Relaxed surfaces of YZr2N3 (I4/mmm)

Miller indices refer to the conventional cell with roughly a = 3.3 Å, c = 13.9 Å. A slab's termination, or an adsorbate's site, needn't be the most stable one. Unless it was free, the lattice is the bulk crystal's, which may come from another functional.

A (001) slab with NY beyond the crystal's formula (N7Y3Zr4), relaxed in PBEsol:
14
Lattice="3.2881 0 0 0 3.2881 0 0 0 29.1815" pbc="T T F"
Y 0 0 7.674
N 1.644 1.644 7.729
N 0 0 9.968
Zr 1.644 1.644 9.989
N 1.644 1.644 12.229
Zr 0 0 12.26
N 0 0 14.591
Y 1.644 1.644 14.591
Zr 0 0 16.922
N 1.644 1.644 16.952
N 0 0 19.214
Zr 1.644 1.644 19.193
Y 0 0 21.507
N 1.644 1.644 21.453

A (001) slab with N2Zr2 beyond the crystal's formula (N5YZr4), relaxed in PBEsol:
10
Lattice="3.2881 0 0 0 3.2881 0 0 0 24.5269" pbc="T T F"
N 1.644 1.644 7.641
Zr 0 0 7.767
N 0 0 9.887
Zr 1.644 1.644 9.948
Y 0 0 12.263
N 1.644 1.644 12.263
N 0 0 14.64
Zr 1.644 1.644 14.579
Zr 0 0 16.76
N 1.644 1.644 16.886

A (001) slab with Y2 beyond the crystal's formula (N12Y6Zr8), relaxed in PBEsol:
26
Lattice="3.2881 0 0 0 6.5763 0 0 0 29.1815" pbc="T T F"
N 0 0 7.693
Y 1.644 1.595 7.651
Y 1.644 4.981 7.651
Zr 0 0 9.978
N 1.644 1.641 9.972
Zr 0 3.288 10.047
N 1.644 4.936 9.972
N 0 0 12.234
Zr 1.644 1.65 12.226
N 0 3.288 12.242
Zr 1.644 4.927 12.226
Y 0 0 14.591
N 1.644 1.642 14.591
Y 0 3.288 14.591
N 1.644 4.935 14.591
N 0 0 16.947
N 0 3.288 16.939
Zr 1.644 1.65 16.956
Zr 1.644 4.927 16.956
Zr 0 3.288 19.135
Zr 0 0 19.203
N 1.644 1.641 19.209
N 1.644 4.936 19.209
N 0 0 21.489
Y 1.644 1.595 21.531
Y 1.644 4.981 21.531
